Relaxed surfaces of PtMg7Ca24O32 (Fmmm)

Miller indices refer to the conventional cell with roughly a = 13.1 Å, b = 19.0 Å, c = 13.1 Å. A slab's termination, or an adsorbate's site, needn't be the most stable one. Unless it was free, the lattice is the bulk crystal's, which may come from another functional.

A (010) slab (48 Ca, 14 Mg, 64 O and 2 Pt atoms), relaxed in r2SCAN with the first 64 atoms held:
128
Lattice="9.2639 0 0 -0.0209 9.2638 0 0 0 31.8937" pbc="T T F"
Ca 4.621 4.632 12.107
O 4.708 2.202 12.233
O 7.051 4.551 12.233
O 2.192 4.713 12.233
O 4.535 7.061 12.233
Mg 4.632 0 12.279
O 6.834 0.081 12.326
Ca 2.311 2.316 12.279
Mg 6.943 2.316 12.279
O 9.178 2.43 12.326
Mg -0.01 4.632 12.279
O 0.065 6.834 12.326
Mg 2.3 6.948 12.279
Ca 6.932 6.948 12.279
O 2.409 9.183 12.326
Ca 0 0 12.452
O 4.621 4.632 14.231
Ca 4.626 2.372 14.617
Ca 2.362 4.631 14.617
Ca 6.881 4.633 14.617
Ca 4.617 6.892 14.617
O 4.632 0 14.679
Ca 6.926 0.001 14.688
O 2.313 2.319 14.726
O 6.933 2.326 14.656
Ca 9.258 2.338 14.688
O -0.01 4.632 14.679
Ca -0.015 6.926 14.688
O 2.31 6.938 14.656
O 6.93 6.945 14.726
Ca 2.317 9.263 14.688
O 0 0 14.845
Mg 0 0 17.049
Ca 4.632 0 17.049
O 2.279 0.082 17.049
O 0.077 2.28 17.049
Mg 2.292 2.297 17.049
Ca 6.926 2.332 17.049
O 4.523 2.48 17.049
O 2.469 4.528 17.049
Ca -0.01 4.632 17.049
Pt 4.621 4.632 17.049
O 6.773 4.736 17.049
O 4.72 6.784 17.049
Ca 2.317 6.931 17.049
Mg 6.951 6.967 17.049
O 9.166 6.984 17.049
O 6.964 9.182 17.049
O 0 0 19.252
O 4.632 0 19.419
Ca 6.926 0.001 19.409
O 2.313 2.319 19.371
O 6.933 2.326 19.441
Ca 9.258 2.338 19.409
O -0.01 4.632 19.419
Ca -0.015 6.926 19.409
O 2.31 6.938 19.441
O 6.93 6.945 19.371
Ca 2.317 9.263 19.409
Ca 4.626 2.372 19.48
Ca 2.362 4.631 19.48
Ca 6.881 4.633 19.48
Ca 4.617 6.892 19.48
O 4.621 4.632 19.866
Ca 6.974 2.285 7.449
Ca 2.269 6.979 7.449
Pt 0 0 7.455
Ca 4.632 0 7.473
O 2.166 0.12 7.521
O 0.115 2.166 7.521
O 4.545 2.374 7.533
O 2.363 4.55 7.533
Ca -0.01 4.632 7.473
O 6.88 4.714 7.533
O 4.698 6.89 7.533
O 9.128 7.098 7.521
O 7.077 9.144 7.521
Mg 2.329 2.334 7.704
Mg 4.621 4.632 7.696
Mg 6.914 6.93 7.704
O 4.632 0 9.821
O 2.312 2.317 9.844
O -0.01 4.632 9.821
O 4.621 4.632 9.763
O 6.931 6.946 9.844
Ca 7.013 0.007 9.915
Ca 4.645 2.281 9.87
O 6.955 2.303 9.855
Ca 9.252 2.251 9.915
Ca 6.973 4.613 9.87
Ca 2.27 4.651 9.87
Ca -0.009 7.013 9.915
O 2.288 6.96 9.855
Ca 4.598 6.983 9.87
Ca 2.23 9.257 9.915
O 0 0 10.322
Ca 0 0 21.738
Mg 4.632 0 21.839
O 6.877 0.075 21.784
Ca 2.318 2.324 21.787
Mg 6.938 2.321 21.835
O 9.184 2.387 21.784
Mg -0.01 4.632 21.839
O 0.059 6.877 21.784
Mg 2.305 6.943 21.835
Ca 6.925 6.94 21.787
O 2.366 9.189 21.784
O 4.709 2.197 21.855
O 7.056 4.55 21.855
O 2.187 4.714 21.855
O 4.534 7.066 21.855
Ca 4.621 4.632 21.978
O 6.946 2.312 24.014
O 2.297 6.951 24.014
O 0 0 24.068
O 4.632 0 24.05
Ca 6.939 0.014 24.101
O 2.309 2.315 24.11
Ca 9.244 2.325 24.101
O -0.01 4.632 24.05
Ca -0.002 6.939 24.101
O 6.934 6.949 24.11
Ca 2.304 9.25 24.101
Ca 4.642 2.285 24.18
Ca 2.274 4.647 24.18
Ca 6.969 4.617 24.18
Ca 4.601 6.979 24.18
O 4.621 4.632 24.286

A (010) slab (48 Ca, 14 Mg, 64 O and 2 Pt atoms), relaxed in r2SCAN:
128
Lattice="9.2639 0 0 -0.0209 9.2638 0 0 0 34.0973" pbc="T T F"
Ca 8.46 9.048 6.789
Ca 2.172 1.907 7.173
O 0.163 1.666 7.333
O 2.967 9.113 7.378
O 0.248 7.282 7.476
O 6.527 9.042 7.643
Mg 2.049 7.488 7.759
Mg 4.743 9.185 7.966
O 4.623 4.672 9.124
O 2.384 2.364 9.359
Ca 9.179 2.294 9.514
O 2.368 6.995 9.68
Ca 9.143 6.963 9.71
Ca 2.348 4.609 9.793
Ca 6.914 4.66 9.793
O 4.621 0.041 9.928
Ca 4.652 2.537 9.923
Ca 4.715 6.771 9.949
Ca 6.995 9.253 9.882
Ca 2.257 0.144 9.953
O 0.013 4.618 9.967
O 6.909 2.378 10.056
O 0.019 0.026 10.22
O 6.922 6.915 10.241
O 2.47 4.512 12.197
Ca -0.01 4.616 12.214
Pt 4.598 4.63 12.236
Ca 2.258 6.973 12.227
Ca 4.669 0.009 12.265
Mg 9.251 0.049 12.263
O 2.323 0.151 12.271
O 0.151 2.284 12.332
Ca 7.005 2.324 12.276
O 4.474 2.506 12.265
O 6.736 4.714 12.283
O 4.649 6.767 12.269
Mg 7.033 6.985 12.263
O 9.208 6.977 12.29
O 6.977 9.21 12.321
Mg 2.251 2.296 12.531
O 0.017 0.014 14.526
O 4.641 0.015 14.631
Ca 6.939 0.003 14.647
O 2.326 2.336 14.612
Ca -0.001 6.939 14.625
O 2.316 6.95 14.584
O 6.938 6.953 14.606
O 6.944 2.335 14.747
Ca 9.255 2.347 14.673
Ca 4.647 2.368 14.718
O -0.003 4.638 14.7
Ca 2.357 4.669 14.708
Ca 6.894 4.65 14.687
Ca 4.618 6.913 14.685
Ca 2.33 9.248 14.66
O 4.625 4.64 15.035
Ca 0.01 0.008 16.91
O 6.848 0.093 17.022
Mg 6.95 2.328 16.972
O 9.185 2.435 17.025
Mg -0.002 4.644 17.001
O 0.077 6.851 17.01
Ca 6.942 6.958 17.034
O 2.412 9.193 17.012
Mg 4.64 0.012 17.096
O 4.719 2.219 17.088
Ca 2.32 2.326 17.063
O 7.055 4.561 17.085
O 2.205 4.725 17.075
Mg 2.308 6.96 17.125
O 4.543 7.067 17.073
Ca 4.631 4.64 17.187
O 0.003 0.009 19.062
O 2.301 6.967 19.35
Ca 2.272 0.018 19.41
O 4.639 0.006 19.397
Ca 6.999 0.037 19.389
Ca -0.004 2.281 19.412
Ca 2.297 4.635 19.45
Ca 6.973 4.616 19.437
Ca 0.004 7 19.379
Ca 4.613 6.979 19.425
O 2.317 2.321 19.491
Ca 4.641 2.307 19.472
O 6.959 2.319 19.513
O -0.001 4.647 19.466
O 6.948 6.968 19.485
O 4.639 4.646 19.571
Mg 6.872 6.928 21.566
O 2.114 0.082 21.814
O 0.028 2.135 21.828
O 4.586 2.345 21.807
Mg 2.411 2.353 21.834
Ca 0.026 4.641 21.833
O 2.355 4.578 21.776
Mg 4.608 4.681 21.834
O 6.944 4.783 21.826
O 4.772 6.915 21.766
Ca 2.362 6.956 21.821
O 9.096 7.138 21.832
Ca 6.9 2.341 21.871
O 7.091 9.144 21.901
Ca 4.611 9.248 21.884
Pt 9.219 9.262 21.861
O 2.301 2.283 23.857
O 4.64 4.658 23.877
O 2.266 7.01 24.041
Ca 0.093 2.14 24.148
Ca 6.879 4.776 24.144
O 4.634 9.25 24.13
Ca 2.374 4.621 24.215
O 9.242 4.672 24.169
Ca 0.009 7.169 24.175
Ca 2.293 0.028 24.305
Ca 6.969 9.241 24.305
Ca 4.522 2.331 24.387
O 7.011 2.363 24.417
Ca 4.537 6.926 24.583
O 7.005 6.996 24.738
O 0.002 0.04 24.973
Mg 0.122 4.553 26.131
Mg 6.691 2.857 26.339
O 1.905 4.41 26.454
O 4.89 2.65 26.621
O 7.609 4.481 26.72
O 4.785 6.298 26.764
Ca 6.793 6.538 26.925
Ca 3.838 4.416 27.308

A (101) slab (72 Ca, 21 Mg, 96 O and 3 Pt atoms), relaxed in r2SCAN with the first 64 atoms held:
192
Lattice="9.2639 0 0 0 19.0773 0 0 0 26.8673" pbc="T T F"
O 2.449 9.539 12.142
O 2.321 0 12.164
Mg 4.601 0 12.246
Ca 9.233 0 12.246
O 4.601 2.204 12.246
Ca 2.263 2.36 12.247
Ca 6.939 2.36 12.245
O 9.233 2.37 12.246
Ca 4.601 4.597 12.246
O 7.03 4.723 12.165
Mg 9.233 4.769 12.246
O 4.601 6.721 12.246
Ca 2.341 7.107 12.245
Ca 6.86 7.107 12.246
O 9.233 7.169 12.246
Pt 4.601 9.539 12.246
Ca 9.233 9.539 12.246
O 9.233 11.909 12.246
Ca 2.341 11.97 12.245
Ca 6.86 11.97 12.246
O 4.601 12.356 12.246
Mg 9.233 14.308 12.246
O 7.03 14.354 12.165
Ca 4.601 14.481 12.246
Ca 2.263 16.717 12.247
Ca 6.939 16.717 12.245
O 9.233 16.707 12.246
O 4.601 16.874 12.246
O 6.88 0 12.328
O 2.171 4.723 12.326
O 6.753 9.539 12.35
O 2.171 14.354 12.326
O 0.044 4.816 14.448
O 4.7 9.539 14.398
O 0.044 14.262 14.448
O 4.677 0 14.525
Mg 6.893 0 14.543
Ca 4.596 7.107 14.505
Ca 9.228 7.178 14.54
Ca 2.296 9.539 14.545
Ca 9.228 11.899 14.54
Ca 4.596 11.97 14.505
Ca 2.263 0 14.578
O 6.914 2.323 14.564
O 2.27 2.393 14.571
Ca 4.594 2.36 14.584
Ca 9.226 2.431 14.618
Mg 2.279 4.769 14.562
Ca 6.911 4.769 14.562
O 2.289 7.146 14.552
O 6.909 7.216 14.559
Mg 6.93 9.539 14.581
O 9.145 9.539 14.598
O 2.289 11.931 14.552
O 6.909 11.861 14.559
Mg 2.279 14.308 14.562
Ca 6.911 14.308 14.562
Ca 9.226 16.646 14.618
O 2.27 16.684 14.571
Ca 4.594 16.717 14.584
O 6.914 16.754 14.564
O 9.123 0 14.725
O 4.514 4.723 14.675
O 4.514 14.354 14.675
Pt 9.207 0 7.45
O 7.016 0 7.517
O 9.219 2.199 7.498
Ca 2.264 2.345 7.499
O 4.597 2.416 7.54
Ca 6.918 2.37 7.481
Ca 2.264 16.732 7.499
O 4.597 16.662 7.54
Ca 6.918 16.707 7.481
O 9.219 16.879 7.498
Ca 4.562 0 7.573
O 2.373 4.737 7.646
Ca 9.202 4.797 7.622
Ca 2.3 7.148 7.574
Ca 6.901 7.141 7.579
O 4.603 7.159 7.625
O 9.236 7.162 7.598
Ca 2.3 11.929 7.574
O 4.603 11.919 7.625
Ca 6.901 11.936 7.579
O 9.236 11.915 7.598
O 2.373 14.34 7.646
Ca 9.202 14.28 7.622
O 2.115 0 7.696
Ca 4.57 9.539 7.665
O 7.04 9.539 7.692
Mg 4.646 4.665 7.839
O 6.823 4.739 7.757
O 2.182 9.539 7.813
O 6.823 14.339 7.757
Mg 4.646 14.413 7.839
Mg 9.262 9.539 7.866
O 2.282 2.304 9.849
O 6.927 2.413 9.842
O 6.927 16.665 9.842
O 2.282 16.773 9.849
Mg 2.196 0 9.931
O 4.541 0 9.873
Ca 7.003 0 9.876
Ca 4.597 2.308 9.894
Ca 9.244 2.295 9.881
Ca 2.271 4.728 9.934
O 4.689 4.685 9.865
Mg 6.938 4.663 9.918
O 6.911 7.142 9.905
Ca 9.225 7.129 9.932
O 2.284 7.186 9.902
O 0.057 9.539 9.921
Mg 2.277 9.539 9.921
O 2.284 11.892 9.902
O 6.911 11.935 9.905
Ca 9.225 11.949 9.932
Ca 2.271 14.35 9.934
O 4.689 14.393 9.865
Mg 6.938 14.414 9.918
Ca 4.597 16.77 9.894
Ca 9.244 16.783 9.881
O 9.146 4.737 9.951
Ca 4.603 7.096 9.979
Ca 6.885 9.539 9.964
Ca 4.603 11.982 9.979
O 9.146 14.34 9.951
O 0.087 0 10.133
O 4.484 9.539 10.092
O 7.074 0 16.786
Pt 9.23 0 16.841
O 2.391 4.822 16.821
Ca 4.596 9.539 16.848
O 6.963 9.539 16.789
O 2.391 14.255 16.821
O 2.122 0 16.928
Ca 4.624 0 16.884
Ca 2.221 2.439 16.9
O 4.594 2.409 16.924
Ca 6.965 2.423 16.903
O 9.222 2.812 16.926
Mg 4.581 4.778 16.869
O 6.791 4.836 16.905
Ca 9.235 4.948 16.871
Ca 2.291 7.173 16.88
O 4.589 7.154 16.887
Ca 6.894 7.204 16.867
O 9.223 7.331 16.91
O 2.218 9.539 16.888
Mg 9.221 9.539 16.882
O 9.223 11.747 16.91
Ca 2.291 11.905 16.88
O 4.589 11.923 16.887
Ca 6.894 11.873 16.867
Ca 9.235 14.129 16.871
O 6.791 14.241 16.905
Mg 4.581 14.299 16.869
O 9.222 16.265 16.926
Ca 2.221 16.639 16.9
O 4.594 16.668 16.924
Ca 6.965 16.655 16.903
O 0.106 0 18.957
Mg 2.258 0 18.984
O 4.696 4.802 19.029
Mg 6.859 4.945 18.955
Mg 2.233 9.539 18.957
Mg 6.859 14.133 18.955
O 4.696 14.275 19.029
O 4.412 0 19.13
O 0.047 9.539 19.053
O 4.498 9.539 19.123
Ca 6.993 0 19.165
O 6.909 2.326 19.212
O 2.26 2.384 19.221
Ca 4.602 2.401 19.243
Ca 9.202 2.49 19.183
Ca 2.308 4.795 19.175
O 9.077 4.871 19.187
O 6.887 7.123 19.208
O 2.27 7.248 19.214
Ca 4.573 7.175 19.24
Ca 6.921 9.539 19.166
O 2.27 11.83 19.214
Ca 4.573 11.903 19.24
O 6.887 11.955 19.208
O 9.077 14.206 19.187
Ca 2.308 14.282 19.175
Ca 9.202 16.587 19.183
O 2.26 16.693 19.221
Ca 4.602 16.676 19.243
O 6.909 16.751 19.212
Ca 9.227 7.213 19.283
Ca 9.227 11.864 19.283

A (111) slab (48 Ca, 14 Mg, 64 O and 2 Pt atoms), relaxed in r2SCAN with the first 66 atoms held:
128
Lattice="9.2639 0 0 -4.6215 10.6038 0 0 0 32.7674" pbc="T T F"
O 6.813 0.25 11.802
Ca -0.021 0.399 11.785
O -2.334 7.636 12.722
Ca -0.015 7.678 12.721
O 2.31 7.702 12.746
Ca 4.617 7.757 12.721
Ca 2.317 2.411 12.761
O 4.611 2.402 12.757
Ca 6.905 2.41 12.763
O -0.021 2.552 12.83
O 6.964 4.57 13.719
O 0.065 9.844 13.67
Mg -0.021 4.534 13.793
Ca 4.611 4.534 13.793
Ca -2.332 9.836 13.793
Mg 2.3 9.836 13.793
O 2.259 4.498 13.866
O 4.535 9.828 13.915
O 6.912 1.366 14.839
O -0.021 6.516 14.755
Ca -2.359 6.657 14.825
Ca 2.317 6.657 14.823
O 4.611 6.666 14.828
Ca 4.605 1.31 14.865
Ca -0.027 1.389 14.865
O 2.292 1.432 14.864
O 0.056 3.538 15.843
Ca -0.021 8.669 15.801
O 2.409 8.818 15.783
Mg 2.271 3.53 15.859
Ca 6.905 3.515 15.891
O -2.451 8.747 15.929
Mg 4.611 8.824 15.876
O 4.502 3.451 16.023
O -0.021 10.58 16.729
Ca 2.341 0.324 16.897
Ca 6.86 0.323 16.898
O -0.031 0.379 16.924
Ca -0.027 5.636 16.927
O 2.292 5.611 16.893
O -2.352 5.671 16.93
Ca 4.605 5.685 16.989
O 2.449 2.556 17.866
O 4.687 7.904 17.877
Ca -0.031 2.511 17.959
Pt 4.601 2.511 17.959
O -0.107 7.721 18.041
Mg -2.342 7.812 17.959
Ca 2.29 7.812 17.959
O 6.753 2.465 18.053
Ca -0.025 9.94 18.93
O -0.031 4.642 18.995
Ca 2.341 4.698 19.021
Ca 6.86 4.697 19.022
O -2.333 9.954 18.989
O 2.287 10.014 19.026
Ca 4.607 9.989 18.992
O 4.601 5.045 19.19
O 4.7 1.57 19.895
Ca 2.296 1.506 20.028
Mg -0.031 6.801 20.043
O -2.234 6.878 19.99
O -0.118 1.483 20.075
Mg 6.93 1.491 20.06
O 2.171 6.807 20.136
Ca 4.601 6.956 20.118
Ca -2.577 7.498 7.719
O 0.315 7.663 7.718
O 4.417 7.565 7.903
Mg 2.337 7.807 7.985
O -2.349 9.543 8.506
Ca -0.061 9.776 8.528
O 2.333 9.783 8.604
Ca 4.659 9.861 8.657
Ca -0.017 6.696 9.631
O 0.174 1.319 9.68
Ca 6.866 1.266 9.666
O -2.513 6.533 9.737
Pt 4.587 6.512 9.688
O 2.476 6.693 9.666
O 4.483 1.202 9.779
Mg 2.353 1.344 9.95
Ca 4.624 3.442 10.487
O 2.312 3.29 10.645
Ca -0.016 3.39 10.644
O -0.021 8.76 10.646
O 6.943 3.39 10.66
Ca -2.386 8.744 10.694
Ca 2.352 8.804 10.754
O 4.626 9.087 10.806
Mg -2.33 5.457 11.608
O -0.092 5.504 11.65
Ca 2.325 5.494 11.607
O 4.731 5.543 11.588
O 2.413 0.303 11.712
Mg 4.613 0.259 11.742
O 6.913 3.524 21.042
Ca 4.593 3.689 21.008
Ca -0.03 3.627 21.059
O 2.283 3.645 21.092
O -0.026 8.985 21.243
Ca -2.331 8.993 21.265
Ca 2.271 8.972 21.256
O 4.6 9.154 21.339
Mg -0.117 0.625 21.923
O 6.963 0.592 21.928
O 2.284 0.556 22.044
Ca 4.627 0.584 22.048
O 0.042 5.75 22.026
Ca -2.345 5.718 22.07
Mg 2.264 5.748 22.097
O 4.513 5.752 22.154
O -0.04 2.393 23.091
Ca 2.287 2.53 23.178
Ca 6.9 2.526 23.171
O 4.595 2.672 23.164
O 2.282 7.602 23.209
O -2.357 7.673 23.276
Ca -0.021 7.694 23.25
Ca 4.583 7.762 23.312
Mg 4.534 4.692 23.935
O 2.342 4.656 23.989
Ca -0.016 4.547 24.136
O 6.874 4.597 24.095
O 4.589 6.375 25.127
Ca -2.387 6.489 25.237
O -0.03 6.497 25.207
Ca 2.308 6.499 25.197

A (131) slab (48 Ca, 14 Mg, 64 O and 2 Pt atoms), relaxed in r2SCAN with the first 56 atoms held:
128
Lattice="9.2639 0 0 -4.6006 16.8546 0 0 0 26.9391" pbc="T T F"
O 6.984 5.466 11.416
O 4.729 13.945 11.436
O 2.279 5.331 11.509
Mg 0 5.398 11.463
Ca 4.632 5.398 11.463
O -0.065 13.706 11.489
Mg -2.3 13.826 11.463
Ca 2.332 13.826 11.463
O 0.021 16.84 11.761
O -0.01 0.238 12.13
Ca 2.362 0.204 12.079
Ca 6.881 0.203 12.08
O -2.313 8.624 12.066
Ca 0.006 8.662 12.085
O 2.331 8.67 12.119
Ca 4.638 8.73 12.125
O 0.077 3.519 12.753
Mg 2.292 3.504 12.763
Ca 6.926 3.475 12.783
Mg 0.01 11.916 12.773
O -2.192 12.009 12.766
O 4.523 3.354 12.866
O 2.213 11.876 12.857
Ca 4.642 12.014 12.916
O 0 6.645 13.279
Ca 2.338 6.735 13.408
O 4.632 6.739 13.416
Ca 6.926 6.733 13.409
O -2.291 15.178 13.417
Ca 0.017 15.195 13.358
Ca 4.649 15.207 13.436
O 2.329 15.212 13.478
O 2.469 1.665 14.025
O 0.086 10.074 13.982
O 6.773 1.494 14.143
Ca -0.01 1.579 14.084
Pt 4.621 1.579 14.084
Ca -2.311 10.007 14.084
Mg 2.321 10.007 14.084
O 4.556 9.939 14.186
Ca -0.006 4.807 14.732
O 2.313 4.801 14.69
Ca 4.626 4.818 14.81
O 6.933 4.835 14.752
Ca -2.284 13.28 14.759
O 0.01 13.274 14.752
Ca 2.304 13.279 14.76
O 4.642 13.368 14.889
Ca 0 8 15.252
O 2.43 8.138 15.311
O 0.12 16.66 15.302
O 6.834 8.005 15.402
Mg 4.632 8.097 15.395
Ca -2.284 16.538 15.385
Mg 2.35 16.509 15.405
O 4.566 16.495 15.415
Ca -2.567 10.778 7.627
O 0.307 10.844 7.668
O 4.436 10.78 7.783
Mg 2.355 10.879 7.967
Ca -0.025 9.037 8.857
Pt 4.625 9.024 8.926
O 2.503 9.139 8.943
O 6.785 8.982 8.979
O -2.334 12.244 9.28
Ca 0.002 12.273 9.365
O 2.322 12.31 9.433
Ca 4.62 12.433 9.503
Ca 2.29 3.992 9.632
Ca 6.958 4.089 9.567
O 4.607 3.995 9.663
O 0.002 4.129 9.74
Ca -0.14 15.533 10.102
Ca 2.364 7.326 10.214
O 4.777 7.37 10.207
O -0.093 7.268 10.27
O -2.455 15.544 10.341
O 2.683 15.697 10.288
Mg 6.951 7.429 10.396
Mg 4.692 15.687 10.56
Ca -2.37 10.599 10.846
O -0.011 10.554 10.804
Ca 4.611 2.149 10.91
Ca -0.01 2.219 10.851
O 6.934 2.287 10.908
Ca 2.369 10.589 10.917
O 2.301 2.297 11.026
O 4.643 10.855 11.131
Ca 0.029 11.244 15.939
O 2.314 11.213 15.862
O -0.022 2.863 16.033
Ca 2.418 2.902 16.018
O -2.299 11.249 15.951
Ca 6.832 2.908 16.107
Ca 4.619 11.278 16.056
O 4.626 3.128 16.47
O 2.387 14.841 16.536
Mg 4.608 14.81 16.525
O -2.353 14.704 16.613
Ca 0.035 14.726 16.602
O 4.71 6.28 16.749
O -0.088 6.073 16.764
Ca 2.323 6.165 16.774
Mg 6.936 6.155 16.872
O 0.003 9.298 17.212
O 4.639 9.355 17.231
Ca -2.306 9.357 17.271
Ca 2.315 9.396 17.254
Ca -0.015 0.942 17.499
O 2.279 0.966 17.538
O 6.939 1.027 17.707
Ca 4.592 1.071 17.741
Mg 0.025 4.116 17.719
O 2.114 4.213 17.882
O 7.112 4.3 17.96
Ca 4.557 4.347 18.21
O 4.636 15.621 18.371
O 6.949 7.473 18.494
O 0.018 15.723 18.546
Ca -0.017 7.482 18.582
O 2.329 7.573 18.566
Ca 4.654 7.641 18.582
Ca -2.343 15.704 18.58
Ca 2.361 15.728 18.558
Mg 2.187 2.578 18.991
O 0.129 2.591 19.133
Ca 7.184 2.63 19.347
O 4.181 2.541 19.412
